Relaxed point defects in KInTe2 (I4/mcm)

Each is one defect in a periodic cell, named by the atoms that it adds and removes. Nearby atoms may have rearranged, and its site needn't be the most stable one. Unless it was free, the lattice is the bulk crystal's, which may come from another functional.

One In vacancy (In11K12Te24, charge -3), relaxed in r2SCAN+rVV10:
47
Lattice="-8.6032 -8.6032 0 -8.6032 8.6032 0 -4.3016 4.3016 -10.9933" pbc="T T T"
Te -18.704 5.805 -10.977
Te -14.433 7.077 -10.984
Te -10.141 5.836 -10.912
K -12.913 -4.066 -9.165
K -16.931 0.019 -9.169
K -8.829 0.014 -9.162
K -12.923 4.018 -9.167
In -17.17 4.257 -9.178
In -8.572 4.273 -9.152
In -12.929 8.643 -9.171
Te -11.363 7.057 -7.452
Te -5.841 1.554 -7.337
Te -18.723 2.783 -7.331
Te -10.121 2.788 -7.293
Te -15.682 5.814 -7.347
Te -7.086 5.823 -7.299
Te -11.261 -1.642 -7.239
Te -14.555 1.641 -7.161
In -12.901 -0.018 -5.762
In -12.884 8.571 -5.557
K -12.803 -4.248 -5.49
K -8.656 -0.099 -5.491
K -17.178 0.071 -5.482
K -12.976 4.265 -5.486
In -8.628 4.333 -5.478
In -8.637 -4.258 -5.427
Te -14.42 -1.517 -3.72
Te -5.807 -1.502 -3.708
Te -11.392 1.51 -3.738
Te -2.806 1.5 -3.713
Te -7.071 2.766 -3.704
Te -15.74 2.829 -3.58
Te -10.134 5.83 -3.591
Te -10.106 -2.799 -3.508
In -12.927 0.026 -1.918
K -8.575 -0.016 -1.837
In -4.337 0.033 -1.822
K -17.202 0.059 -1.839
K -12.955 4.287 -1.84
In -8.577 4.265 -1.824
K -4.283 4.264 -1.839
In -8.599 -4.312 -1.552
Te -6.925 -2.633 -0.156
Te -10.27 -5.97 -0.129
Te -11.384 -1.522 -0.106
Te -2.771 -1.53 -0.038
Te -7.074 5.831 -0.012

One In vacancy (In11K12Te24, charge -2, atomic moments summing to 0.6 μB), relaxed in r2SCAN+rVV10:
47
Lattice="-8.6032 -8.6032 0 -8.6032 8.6032 0 -4.3016 4.3016 -10.9933" pbc="T T T"
Te -18.725 5.822 -10.974
Te -14.43 7.083 -10.978
Te -10.131 5.833 -10.916
K -12.915 -4.14 -9.183
K -16.962 0.005 -9.17
K -8.8 0.018 -9.179
K -12.907 4.068 -9.169
In -17.172 4.263 -9.206
In -8.57 4.269 -9.155
In -12.923 8.634 -9.158
Te -18.721 2.792 -7.356
Te -15.698 5.823 -7.368
Te -11.349 7.055 -7.439
Te -5.842 1.543 -7.325
Te -10.12 2.787 -7.295
Te -7.082 5.816 -7.302
Te -11.332 -1.597 -7.212
Te -14.52 1.626 -7.143
In -12.925 0.004 -5.616
In -12.879 8.564 -5.551
K -12.867 -4.303 -5.487
In -8.608 -4.286 -5.477
K -17.22 0.032 -5.487
K -8.611 -0.038 -5.495
K -12.933 4.316 -5.488
In -8.628 4.333 -5.472
Te -14.429 -1.525 -3.676
Te -5.805 -1.503 -3.691
Te -11.384 1.519 -3.695
Te -2.803 1.494 -3.696
Te -7.071 2.764 -3.702
Te -10.115 -2.792 -3.631
Te -15.723 2.819 -3.643
Te -10.135 5.832 -3.589
In -12.924 0.024 -1.878
K -17.204 0.044 -1.838
K -8.59 0.001 -1.844
In -4.328 0.02 -1.811
K -12.949 4.295 -1.839
In -8.577 4.267 -1.824
K -4.287 4.271 -1.836
In -8.593 -4.312 -1.618
Te -6.97 -2.641 -0.17
Te -10.229 -5.94 -0.133
Te -11.369 -1.534 -0.096
Te -2.762 -1.542 -0.029
Te -7.075 5.824 -0.003

One interstitial Te atom (In12K12Te25, charge -2), relaxed in r2SCAN+rVV10:
49
Lattice="-8.6032 -8.6032 0 -8.6032 8.6032 0 -4.3016 4.3016 -10.9933" pbc="T T T"
Te -7.113 2.699 -10.979
Te -10.238 5.797 -10.878
In -16.546 4.926 -9.45
K -4.545 4.473 -9.349
K -8.696 8.541 -9.256
K -8.663 -0.081 -9.196
In -12.883 -0.036 -9.168
K -12.979 4.25 -9.158
In -8.655 4.221 -9.178
In -13.098 8.512 -9.173
Te -17.608 2.876 -7.608
Te -11.36 -1.66 -7.415
Te -7.191 5.83 -7.36
Te -11.419 6.995 -7.403
Te -6.116 1.407 -7.303
Te -14.341 1.465 -7.295
Te -10.188 2.719 -7.34
Te -11.682 11.002 -7.348
Te -15.372 6.149 -6.954
In -12.831 -0.095 -5.51
K -8.741 -0.041 -5.455
K -12.853 4.259 -5.468
In -8.703 4.297 -5.522
In -12.831 8.661 -5.526
K -8.745 8.657 -5.513
K -13.101 -4.06 -5.364
In -8.398 -4.091 -5.425
Te -7.111 2.709 -3.836
Te -14.527 -1.468 -3.663
Te -5.842 -1.534 -3.716
Te -11.392 1.49 -3.684
Te -15.644 2.77 -3.655
Te -10.194 5.816 -3.679
Te -10.165 -2.834 -3.625
Te -2.816 1.541 -3.517
K -8.581 -0.041 -1.869
In -8.673 4.154 -1.893
K -12.964 4.291 -1.855
K -8.672 8.561 -1.859
In -8.566 -4.333 -1.835
In -12.968 0.013 -1.816
In -4.4 -0.047 -1.793
K -4.467 4.258 -1.831
Te -11.349 -1.659 -0.255
Te -10.291 2.572 -0.116
Te -10.196 -5.764 -0.03
Te -7.072 -2.787 0
Te -14.57 1.517 -0.036
Te -7.257 5.734 -0.044

One interstitial K atom (In12K13Te24, charge +1), loosely relaxed in r2SCAN+rVV10:
49
Lattice="-8.6032 -8.6032 0 -8.6032 8.6032 0 -4.3016 4.3016 -10.9933" pbc="T T T"
Te -14.537 6.912 -10.985
Te -11.276 1.588 -10.949
Te -7.077 2.803 -10.945
Te -10.146 5.798 -10.938
Te -18.751 5.697 -10.798
In -12.938 0.127 -9.204
K -5.281 5.154 -9.187
In -12.937 8.432 -9.25
K -8.58 -0.037 -9.134
K -20.427 3.242 -9.115
K -12.912 4.248 -9.146
In -8.754 4.223 -9.086
K -8.594 8.583 -9.149
In -16.998 4.237 -9.046
Te -11.469 -1.612 -7.469
Te -5.725 1.531 -7.398
Te -11.363 7.039 -7.391
Te -10.248 2.63 -7.312
Te -15.545 5.905 -7.318
Te -14.428 1.482 -7.242
Te -7.449 5.839 -7.094
Te -18.297 2.69 -6.991
K -12.865 -4.327 -5.482
In -12.884 -0.1 -5.493
K -8.62 -0.054 -5.537
K -12.871 4.277 -5.472
In -12.85 8.567 -5.533
In -8.851 4.142 -5.403
In -8.341 -4.133 -5.348
K -8.598 8.523 -5.333
Te -7.111 2.627 -3.812
Te -10.059 -2.7 -3.655
Te -5.785 -1.521 -3.675
Te -2.765 1.486 -3.661
Te -14.421 -1.575 -3.634
Te -11.404 1.445 -3.643
Te -15.541 2.781 -3.591
Te -10.231 5.738 -3.527
K -4.306 4.242 -1.959
In -8.416 -4.151 -1.884
In -8.737 3.974 -1.944
In -12.945 -0.028 -1.78
K -8.557 -0.044 -1.829
In -4.315 0.007 -1.808
K -12.917 4.261 -1.763
K -8.591 8.575 -1.81
Te -7.036 5.399 -0.278
Te -10.192 -5.497 -0.22
Te -11.371 -1.574 -0.024

One interstitial In atom (In13K12Te24, charge +3), relaxed in r2SCAN+rVV10:
49
Lattice="-8.6032 -8.6032 0 -8.6032 8.6032 0 -4.3016 4.3016 -10.9933" pbc="T T T"
Te -18.642 5.829 -10.968
Te -10.092 5.841 -10.939
In -16.701 4.535 -9.439
K -12.958 -4.185 -9.261
In -12.951 8.557 -9.299
In -12.947 0.043 -9.201
K -8.594 0.033 -9.196
K -17.059 0.08 -9.249
K -12.796 4.158 -9.216
In -8.523 4.257 -9.18
Te -18.669 3.403 -7.529
Te -11.353 -1.455 -7.432
Te -10.074 2.763 -7.366
Te -7.043 5.802 -7.365
Te -11.283 7.146 -7.354
Te -14.444 1.538 -7.312
Te -15.51 5.895 -7.275
Te -5.629 1.484 -7.18
In -11.378 9.9 -6.537
K -12.907 -4.067 -5.47
In -12.87 -0.013 -5.53
K -8.72 -0.015 -5.476
K -12.838 4.133 -5.47
In -8.59 4.3 -5.521
In -8.492 -4.129 -5.4
K -16.94 -0.199 -5.424
In -13.317 7.994 -5.365
Te -15.715 2.697 -3.772
Te -7.016 2.73 -3.768
Te -2.837 1.301 -3.724
Te -11.343 1.516 -3.703
Te -10.127 -2.785 -3.574
Te -14.368 -1.544 -3.644
Te -10.105 5.774 -3.627
Te -6.05 -1.828 -3.355
In -12.874 0.022 -1.886
K -8.595 0.077 -1.854
In -8.526 4.22 -1.89
K -4.309 4.205 -1.887
In -8.573 -4.41 -1.844
K -17.15 -0.046 -1.839
K -12.831 4.158 -1.829
In -4.456 -0.154 -1.728
Te -11.238 -1.571 -0.178
Te -7.019 -2.841 -0.084
Te -2.725 -1.576 -0.072
Te -10.131 -5.85 -0.023
Te -10.115 2.7 -0.027
Te -7.06 5.787 0

One interstitial In atom (In13K12Te24, charge +1), relaxed in r2SCAN+rVV10:
49
Lattice="-8.6032 -8.6032 0 -8.6032 8.6032 0 -4.3016 4.3016 -10.9933" pbc="T T T"
Te -7.088 2.795 -10.963
Te -18.76 5.842 -10.958
Te -15.782 2.739 -10.933
Te -14.56 6.992 -10.906
Te -10.074 5.852 -10.761
In -12.734 0.029 -9.264
K -16.078 -1.028 -9.164
K -8.635 0.029 -9.117
K -12.922 4.281 -9.13
In -17.206 4.413 -9.133
K -4.414 4.378 -9.114
In -13.206 8.654 -9.099
In -9.736 9.524 -9.126
In -8.603 4.144 -8.995
Te -11.365 -1.545 -7.374
Te -14.399 1.447 -7.391
Te -11.421 7.203 -7.409
Te -10.263 2.685 -7.255
Te -15.633 5.905 -7.338
Te -5.929 1.56 -7.157
Te -18.894 3.108 -7.201
Te -7.088 5.47 -6.947
K -8.653 8.616 -5.631
In -8.54 -4.112 -5.451
In -12.881 -0.03 -5.519
K -12.897 4.376 -5.509
K -8.644 -0.028 -5.435
In -4.324 0.006 -5.429
In -8.823 4.082 -5.288
K -4.316 4.29 -5.285
Te -15.574 2.797 -3.874
Te -14.423 -1.521 -3.664
Te -10.108 -2.715 -3.566
Te -5.841 -1.496 -3.584
Te -11.406 1.501 -3.641
Te -2.81 1.521 -3.598
Te -10.237 5.798 -3.566
Te -7.14 2.674 -3.517
In -8.286 -4.154 -1.99
K -17.158 0.012 -2.021
In -12.943 0.007 -1.8
In -8.787 4.149 -1.8
K -12.916 4.265 -1.809
K -8.648 0.001 -1.74
In -4.349 0.048 -1.727
K -4.349 4.311 -1.67
Te -9.677 -5.869 -0.327
Te -6.944 -2.66 -0.023
Te -7.505 5.975 -0.045

One interstitial In atom (In13K12Te24, charge +2, atomic moments summing to 0.6 μB), relaxed in r2SCAN+rVV10:
49
Lattice="-8.6032 -8.6032 0 -8.6032 8.6032 0 -4.3016 4.3016 -10.9933" pbc="T T T"
Te -10.11 5.842 -10.885
In -16.699 4.637 -9.464
In -12.946 8.568 -9.304
K -12.9 -4.215 -9.243
In -12.938 0.024 -9.163
K -8.61 0.037 -9.177
K -17.078 0.11 -9.227
K -12.805 4.17 -9.193
In -8.524 4.257 -9.161
Te -18.499 3.302 -7.628
Te -11.346 -1.495 -7.399
Te -11.289 7.105 -7.429
Te -14.443 1.535 -7.285
Te -5.641 1.515 -7.252
Te -10.075 2.757 -7.342
Te -7.029 5.8 -7.348
Te -15.478 5.955 -7.263
In -11.381 9.897 -6.546
K -12.88 -4.12 -5.487
In -12.86 -0.021 -5.528
K -8.688 -0.011 -5.47
K -12.838 4.161 -5.462
In -8.584 4.303 -5.516
In -8.485 -4.143 -5.448
K -16.972 -0.184 -5.428
In -13.349 7.954 -5.387
Te -15.715 2.707 -3.764
Te -7.023 2.718 -3.767
Te -14.369 -1.555 -3.653
Te -2.892 1.273 -3.717
Te -11.338 1.519 -3.709
Te -10.128 -2.812 -3.601
Te -10.124 5.778 -3.641
Te -6.082 -1.834 -3.302
In -12.883 0.025 -1.898
In -8.531 4.231 -1.909
K -4.283 4.183 -1.868
In -8.576 -4.402 -1.833
K -8.587 0.073 -1.834
K -12.84 4.194 -1.829
K -8.606 8.566 -1.842
In -4.45 -0.148 -1.718
Te -11.245 -1.536 -0.176
Te -10.119 2.719 -0.053
Te -10.129 -5.857 0
Te -7.062 -2.834 -0.032
Te -2.735 -1.594 -0.014
Te -14.359 1.575 -0.039
Te -7.054 5.786 -0.037

Te in place of one K atom (In12K11Te25, charge +1), relaxed in r2SCAN+rVV10:
48
Lattice="-8.6032 -8.6032 0 -8.6032 8.6032 0 -4.3016 4.3016 -10.9933" pbc="T T T"
Te -10.129 5.778 -10.96
K -8.582 0.019 -9.282
In -13.052 0.105 -9.293
In -8.601 4.116 -9.288
In -17.144 4.418 -9.314
In -12.824 8.574 -9.252
K -17.182 0.021 -9.152
K -12.914 4.275 -9.203
Te -12.882 -4.292 -7.91
Te -11.505 -1.578 -7.576
Te -18.784 2.949 -7.478
Te -7.02 5.674 -7.502
Te -5.674 1.595 -7.396
Te -10.115 2.706 -7.368
Te -15.675 5.893 -7.406
Te -11.302 7.078 -7.402
Te -14.502 1.524 -7.313
In -12.985 -0.101 -5.555
K -8.613 -0.004 -5.556
K -12.887 4.316 -5.57
In -8.653 -4.136 -5.541
In -8.583 4.223 -5.53
In -12.747 8.626 -5.515
K -8.616 8.566 -5.38
K -12.86 -4.322 -4.77
Te -5.822 -1.484 -3.813
Te -11.395 1.483 -3.836
Te -15.738 2.809 -3.843
Te -7.088 2.682 -3.718
Te -10.069 5.777 -3.692
Te -10.113 -2.669 -3.627
Te -14.497 -1.497 -3.633
Te -2.693 1.465 -3.588
K -12.927 4.273 -1.984
In -8.608 -4.339 -1.906
K -8.587 0.028 -1.865
In -4.366 -0.04 -1.872
In -12.905 0.077 -1.908
In -8.543 4.263 -1.863
K -4.339 4.272 -1.628
K -17.192 -0.01 -1.399
Te -2.818 -1.647 -0.16
Te -10.182 -5.798 -0.077
Te -7.103 -2.779 -0.086
Te -11.372 -1.488 -0.11
Te -14.401 1.621 -0.079
Te -10.103 2.769 -0.035
Te -7.02 5.796 -0.048

Te in place of one K atom (In12K11Te25, charge +3), relaxed in r2SCAN+rVV10:
48
Lattice="-8.6032 -8.6032 0 -8.6032 8.6032 0 -4.3016 4.3016 -10.9933" pbc="T T T"
Te -14.485 7.049 -10.99
Te -11.459 10.191 -10.989
Te -18.616 5.804 -10.88
Te -10.104 5.799 -10.936
Te -14.169 -1.726 -10.808
K -8.464 0.13 -9.175
In -12.975 0.316 -9.215
In -8.555 4.193 -9.214
K -12.839 4.357 -9.174
K -8.673 8.553 -9.176
In -12.983 8.657 -9.157
Te -12.294 -3.627 -9.112
In -16.916 4.242 -9.138
Te -11.414 -1.413 -7.46
Te -18.942 3.068 -7.504
Te -7.004 5.728 -7.401
Te -11.39 7.103 -7.419
Te -14.569 1.58 -7.289
Te -5.781 1.594 -7.275
Te -10.126 2.719 -7.335
Te -15.673 5.871 -7.275
In -8.711 -4.164 -5.468
In -8.582 4.249 -5.506
K -12.866 4.322 -5.539
K -8.747 8.513 -5.504
In -12.905 8.568 -5.504
In -13.194 -0.021 -5.445
K -8.519 0.025 -5.445
K -4.383 4.224 -5.42
Te -15.74 2.698 -3.874
Te -5.842 -1.557 -3.68
Te -11.472 1.382 -3.709
Te -2.792 1.51 -3.675
Te -10.144 5.784 -3.709
Te -14.556 -1.652 -3.641
Te -7.126 2.74 -3.64
Te -10.193 -2.862 -3.457
In -8.471 -4.449 -1.862
In -12.889 -0.248 -1.885
In -4.333 -0.011 -1.856
K -12.867 4.328 -1.93
K -8.661 8.537 -1.882
K -8.564 0.001 -1.827
K -4.415 4.169 -1.815
In -8.655 4.304 -1.837
Te -7.015 -2.788 -0.086
Te -2.72 -1.517 -0.094
Te -11.317 -1.667 -0.042

Te in place of one K atom (In12K11Te25, charge -1), relaxed in r2SCAN+rVV10:
48
Lattice="-8.6032 -8.6032 0 -8.6032 8.6032 0 -4.3016 4.3016 -10.9933" pbc="T T T"
Te -11.331 1.563 -10.985
Te -18.712 5.819 -10.956
Te -10.178 5.9 -10.901
Te -14.431 7.088 -10.917
Te -7.049 2.902 -10.704
Te -4.908 4.164 -9.589
In -12.96 -0.02 -9.258
K -17.127 -0.036 -9.192
In -17.198 4.224 -9.209
K -8.629 -0.024 -9.088
K -12.954 4.27 -9.147
In -12.886 8.677 -9.113
In -8.837 4.357 -8.961
Te -11.431 -1.587 -7.487
Te -18.711 2.718 -7.363
Te -15.685 5.797 -7.389
Te -14.43 1.48 -7.326
Te -11.39 7.034 -7.344
Te -5.862 1.385 -7.174
Te -10.278 2.738 -7.164
Te -7.262 5.852 -7.178
K -4.377 4.262 -5.934
In -12.85 -0.062 -5.565
In -17.235 4.292 -5.568
K -8.599 -0.063 -5.478
K -12.942 4.366 -5.452
K -8.652 8.603 -5.451
In -8.77 4.355 -5.372
In -12.929 8.457 -5.42
Te -10.133 -2.7 -3.792
Te -7.098 2.738 -3.755
Te -14.409 -1.516 -3.706
Te -11.383 1.509 -3.71
Te -2.771 1.538 -3.727
Te -15.67 2.829 -3.735
Te -5.742 -1.533 -3.412
Te -10.155 5.836 -3.403
K -12.893 -4.256 -2.007
In -8.572 -4.147 -1.939
In -12.924 0.036 -1.855
K -17.044 0.052 -1.819
K -8.608 0.052 -1.821
K -12.889 4.189 -1.795
In -8.516 4.181 -1.777
In -4.213 0.186 -1.725
Te -10.161 -5.671 -0.231
Te -11.358 -1.54 -0.105
Te -6.951 5.675 -0.024

Te in place of one K atom (In12K11Te25, charge -3), loosely relaxed in r2SCAN+rVV10:
48
Lattice="-8.6032 -8.6032 0 -8.6032 8.6032 0 -4.3016 4.3016 -10.9933" pbc="T T T"
Te -18.772 5.759 -10.892
Te -10.098 5.805 -10.915
Te -14.389 7.066 -10.946
In -12.923 -0.022 -9.189
K -8.598 0.018 -9.155
In -8.536 4.084 -9.157
In -17.205 4.185 -9.172
K -8.489 8.488 -9.163
In -12.86 8.667 -9.154
K -12.87 4.251 -9.145
Te -4.496 4.45 -9.123
Te -6.683 5.625 -7.619
Te -15.672 5.807 -7.392
Te -11.35 7.044 -7.369
Te -11.313 -1.408 -7.328
Te -14.433 1.499 -7.275
Te -5.793 1.478 -7.274
Te -18.596 2.627 -7.288
Te -10.19 2.76 -7.269
K -12.771 -4.362 -5.742
In -8.69 4.712 -5.598
In -12.805 0.057 -5.475
K -8.566 0.122 -5.521
In -17.178 4.303 -5.54
K -12.88 4.334 -5.464
In -12.97 8.477 -5.494
K -8.625 8.488 -5.351
Te -10.123 -2.69 -3.783
Te -7.109 2.875 -3.804
Te -5.945 -1.589 -3.651
Te -14.379 -1.464 -3.666
Te -2.839 1.45 -3.672
Te -11.316 1.651 -3.674
Te -15.719 2.792 -3.669
Te -10.304 5.879 -3.325
K -4.329 4.282 -1.952
In -8.642 -4.162 -1.892
K -8.569 0.112 -1.858
In -8.562 4.253 -1.854
In -4.42 -0.036 -1.834
In -12.885 0.139 -1.836
K -13.034 4.173 -1.792
K -8.691 8.58 -1.507
Te -10.149 -5.698 -0.15
Te -2.918 -1.713 -0.201
Te -11.361 -1.534 -0.088
Te -7.085 -2.744 -0.02
Te -6.979 5.736 -0.026

Te in place of one K atom (In12K11Te25, charge +2, atomic moments summing to 0.6 μB), relaxed in r2SCAN+rVV10:
48
Lattice="-8.6032 -8.6032 0 -8.6032 8.6032 0 -4.3016 4.3016 -10.9933" pbc="T T T"
Te -14.419 7.055 -10.97
Te -10.106 5.793 -10.933
Te -14.254 -1.686 -10.777
In -17.009 4.34 -9.262
K -8.47 0.076 -9.231
In -13.006 0.326 -9.236
In -8.557 4.207 -9.186
K -12.845 4.346 -9.17
K -8.671 8.564 -9.169
In -12.939 8.668 -9.15
Te -12.408 -3.661 -8.884
Te -11.401 -1.411 -7.512
Te -18.974 3.117 -7.548
Te -10.14 2.699 -7.352
Te -11.377 7.096 -7.389
Te -14.577 1.582 -7.281
Te -5.808 1.558 -7.272
Te -15.678 5.849 -7.319
Te -7.165 5.793 -7.305
In -8.705 -4.166 -5.496
In -13.165 -0.052 -5.487
K -8.493 -0.029 -5.472
In -8.677 4.241 -5.464
K -12.871 4.323 -5.534
In -12.911 8.561 -5.497
K -4.442 4.229 -5.427
K -8.742 8.48 -5.429
Te -15.754 2.704 -3.873
Te -11.383 1.374 -3.84
Te -5.824 -1.573 -3.659
Te -2.793 1.494 -3.664
Te -7.127 2.713 -3.68
Te -14.509 -1.625 -3.631
Te -10.147 5.787 -3.61
Te -10.189 -2.865 -3.494
In -12.816 -0.135 -1.925
K -12.828 4.272 -1.931
In -8.522 -4.474 -1.848
K -8.565 -0.002 -1.842
In -4.319 -0.023 -1.829
K -4.382 4.173 -1.811
In -8.587 4.268 -1.818
K -8.575 8.564 -1.723
Te -7.027 -2.799 -0.106
Te -11.315 -1.636 -0.055
Te -2.712 -1.519 -0.058
Te -14.226 1.561 -0.109
Te -7.097 5.844 -0.005

Te in place of one K atom (In12K11Te25, charge -2, atomic moments summing to 0.6 μB), relaxed in r2SCAN+rVV10:
48
Lattice="-8.6032 -8.6032 0 -8.6032 8.6032 0 -4.3016 4.3016 -10.9933" pbc="T T T"
Te -10.113 5.815 -10.943
Te -14.394 7.072 -10.949
Te -18.817 5.752 -10.848
K -17.123 -0.059 -9.184
In -12.925 0.014 -9.184
K -8.593 0.008 -9.169
In -8.574 4.107 -9.225
In -17.188 4.194 -9.157
K -12.897 4.269 -9.151
Te -4.535 4.47 -9.067
In -12.87 8.661 -9.148
Te -6.753 5.63 -7.631
Te -15.668 5.809 -7.383
Te -11.324 7.041 -7.383
Te -11.304 -1.366 -7.323
Te -14.436 1.524 -7.269
Te -5.808 1.477 -7.262
Te -18.588 2.648 -7.271
Te -10.154 2.771 -7.304
K -12.745 -4.347 -5.7
In -8.623 4.549 -5.566
In -12.821 0.068 -5.469
K -8.591 0.091 -5.522
In -17.165 4.309 -5.514
K -12.877 4.322 -5.472
In -12.914 8.505 -5.509
K -8.603 8.525 -5.363
Te -10.126 -2.677 -3.779
Te -7.078 2.826 -3.77
Te -5.916 -1.559 -3.694
Te -14.394 -1.492 -3.682
Te -2.815 1.461 -3.666
Te -15.696 2.786 -3.659
Te -11.376 1.612 -3.594
Te -10.223 5.852 -3.451
In -8.63 -4.163 -1.905
In -4.411 -0.032 -1.855
K -8.585 0.073 -1.854
In -8.56 4.243 -1.854
K -4.31 4.28 -1.942
In -12.965 0.079 -1.801
K -13.031 4.194 -1.798
K -8.698 8.558 -1.507
Te -2.904 -1.696 -0.203
Te -10.129 -5.693 -0.145
Te -11.363 -1.528 -0.09
Te -7.093 -2.723 -0.02
Te -7.004 5.741 -0.029

Te in place of one In atom (In11K12Te25, charge +1), relaxed in r2SCAN+rVV10:
48
Lattice="-8.6032 -8.6032 0 -8.6032 8.6032 0 -4.3016 4.3016 -10.9933" pbc="T T T"
Te -14.432 7.081 -10.972
Te -11.383 10.122 -10.982
Te -18.746 5.841 -10.944
Te -10.126 5.827 -10.909
Te -12.942 -0.012 -9.197
K -8.562 0.031 -9.165
In -17.184 4.269 -9.191
K -12.914 4.308 -9.153
K -4.337 4.257 -9.169
K -8.61 8.611 -9.158
In -8.567 4.269 -9.144
In -12.935 8.633 -9.144
Te -18.737 2.776 -7.359
Te -15.686 5.829 -7.368
Te -11.385 7.078 -7.363
Te -11.335 -1.563 -7.286
Te -10.127 2.775 -7.32
Te -7.061 5.836 -7.336
Te -5.823 1.52 -7.249
Te -14.466 1.575 -7.146
In -8.635 -4.269 -5.561
K -8.558 0.02 -5.477
In -8.621 4.337 -5.496
K -4.322 4.257 -5.484
K -12.843 4.387 -5.482
K -8.688 8.546 -5.487
In -12.877 8.57 -5.466
In -12.876 -0.034 -5.424
Te -15.65 2.745 -3.832
Te -10.145 -2.76 -3.705
Te -11.369 1.523 -3.651
Te -7.085 2.778 -3.714
Te -14.431 -1.536 -3.643
Te -5.835 -1.523 -3.589
Te -2.767 1.536 -3.62
Te -10.12 5.821 -3.602
In -8.576 -4.333 -1.982
K -17.153 -0.031 -1.857
In -12.928 0.025 -1.813
In -4.321 0.043 -1.799
K -8.621 0.064 -1.849
K -12.882 4.252 -1.848
In -8.577 4.265 -1.817
K -4.372 4.322 -1.849
Te -10.185 -5.862 -0.184
Te -7.068 -2.741 -0.134
Te -11.367 -1.545 -0.054
Te -2.772 -1.526 -0.042

K in place of one Te atom (In12K13Te23, charge +1), relaxed in r2SCAN+rVV10:
48
Lattice="-8.6032 -8.6032 0 -8.6032 8.6032 0 -4.3016 4.3016 -10.9933" pbc="T T T"
Te -10.252 5.699 -10.939
Te -18.682 5.848 -10.939
In -13.011 -0.114 -9.516
K -4.32 4.245 -9.162
K -8.643 8.597 -9.176
In -17.168 4.271 -9.116
In -8.513 4.332 -9.142
In -12.885 8.67 -9.149
K -8.375 -0.166 -9.029
K -13.108 4.475 -9.045
Te -11.385 -1.501 -7.575
Te -14.407 1.461 -7.549
Te -10.132 2.761 -7.406
Te -11.381 7.08 -7.362
Te -5.815 1.525 -7.256
Te -18.708 2.793 -7.259
Te -7.07 5.834 -7.306
Te -15.722 5.775 -7.185
In -12.924 -0.044 -5.691
K -12.844 -4.239 -5.504
K -8.659 -0.052 -5.502
K -17.164 0.048 -5.503
K -12.956 4.254 -5.502
In -8.649 4.322 -5.522
In -12.89 8.557 -5.478
In -8.651 -4.319 -5.319
Te -14.413 -1.5 -3.751
Te -11.431 1.492 -3.831
Te -2.769 1.539 -3.707
Te -7.08 2.79 -3.746
Te -5.842 -1.521 -3.582
Te -10.129 5.83 -3.639
Te -15.749 2.795 -3.469
Te -10.105 -2.78 -3.434
K -8.77 0.234 -1.976
K -12.739 4.11 -1.963
In -12.93 0.043 -1.899
In -4.263 0.102 -1.856
In -8.542 4.322 -1.857
K -4.363 4.295 -1.845
K -8.605 8.565 -1.834
In -8.707 -4.404 -1.49
Te -2.905 -1.646 -0.058
Te -11.359 -1.479 -0.077
Te -10.45 -6.148 -0.009
K -6.404 -2.1 0
Te -10.088 2.827 -0.004
Te -7.051 5.856 -0.01

K in place of one Te atom (In12K13Te23, charge +3), relaxed in r2SCAN+rVV10:
48
Lattice="-8.6032 -8.6032 0 -8.6032 8.6032 0 -4.3016 4.3016 -10.9933" pbc="T T T"
Te -10.199 5.77 -10.916
Te -18.65 5.948 -10.949
K -12.792 -4.405 -9.183
K -17.297 0.148 -9.188
In -8.557 4.262 -9.214
In -17.094 4.366 -9.167
In -12.846 8.707 -9.169
K -8.332 0.012 -9.082
K -12.958 4.466 -9.08
In -13.818 -0.831 -8.492
Te -11.324 -1.425 -7.469
Te -10.084 2.813 -7.354
Te -7.04 5.781 -7.371
Te -11.286 7.127 -7.397
Te -14.433 1.581 -7.301
Te -5.728 1.609 -7.264
Te -18.635 2.896 -7.302
Te -15.58 5.927 -7.325
In -12.9 8.514 -5.587
K -12.781 -4.174 -5.505
In -8.507 -4.142 -5.526
K -17.167 0.061 -5.496
In -12.773 0.094 -5.485
K -8.518 0.089 -5.503
K -12.808 4.392 -5.505
In -8.684 4.317 -5.419
Te -14.332 -1.422 -3.696
Te -11.285 1.613 -3.695
Te -15.637 2.815 -3.684
Te -7 2.871 -3.738
Te -10.049 -2.699 -3.557
Te -5.788 -1.477 -3.632
Te -2.818 1.556 -3.645
Te -10.078 5.92 -3.607
In -9.467 -5.191 -2.528
K -8.597 0.255 -1.92
K -12.71 4.246 -1.933
K -17.065 -0.076 -1.819
In -12.842 0.113 -1.84
In -4.331 0.054 -1.784
In -8.504 4.356 -1.834
K -4.423 4.414 -1.823
Te -2.828 -1.594 -0.084
Te -11.266 -1.447 -0.057
Te -10.328 -6.014 -0.01
K -7.629 -3.428 -0.021
Te -10.042 2.855 -0.001
Te -7.009 5.904 -0.009

K in place of one Te atom (In12K13Te23, charge -1), relaxed in r2SCAN+rVV10:
48
Lattice="-8.6032 -8.6032 0 -8.6032 8.6032 0 -4.3016 4.3016 -10.9933" pbc="T T T"
K -10.595 2.311 -10.979
Te -18.69 5.847 -10.96
Te -11.369 10.14 -10.992
Te -10.199 5.763 -10.943
In -12.874 0.391 -9.386
K -12.929 -4.208 -9.182
K -17.109 0.006 -9.174
In -17.184 4.269 -9.138
In -8.486 4.361 -9.132
In -12.918 8.668 -9.146
K -8.497 -0.179 -9.035
K -13.13 4.315 -9.021
Te -11.426 -1.513 -7.44
Te -18.779 2.773 -7.365
Te -10.143 2.779 -7.401
Te -11.413 7.042 -7.393
Te -5.868 1.522 -7.271
Te -7.057 5.857 -7.291
Te -14.602 1.528 -7.177
Te -15.731 5.781 -7.244
In -12.966 -0.075 -5.62
K -12.815 -4.209 -5.514
K -8.761 -0.149 -5.502
K -12.981 4.234 -5.496
In -8.643 4.318 -5.508
In -12.929 8.537 -5.496
K -8.663 8.551 -5.509
In -8.689 -4.367 -5.384
Te -11.417 1.479 -3.763
Te -2.765 1.535 -3.752
Te -15.691 2.603 -3.821
Te -7.081 2.751 -3.733
Te -10.131 -2.827 -3.567
Te -14.436 -1.565 -3.644
Te -5.845 -1.546 -3.572
Te -10.155 5.806 -3.606
K -8.767 0.111 -1.974
K -12.899 4.086 -1.982
In -12.924 0.014 -1.873
In -4.239 0.129 -1.875
K -12.817 -4.33 -1.829
K -17.205 0.09 -1.841
In -8.537 4.294 -1.849
In -8.204 -4.241 -1.631
Te -2.845 -1.59 -0.065
Te -11.345 -1.495 -0.057
Te -10.169 -5.874 -0.02
Te -10.099 2.802 -0.002
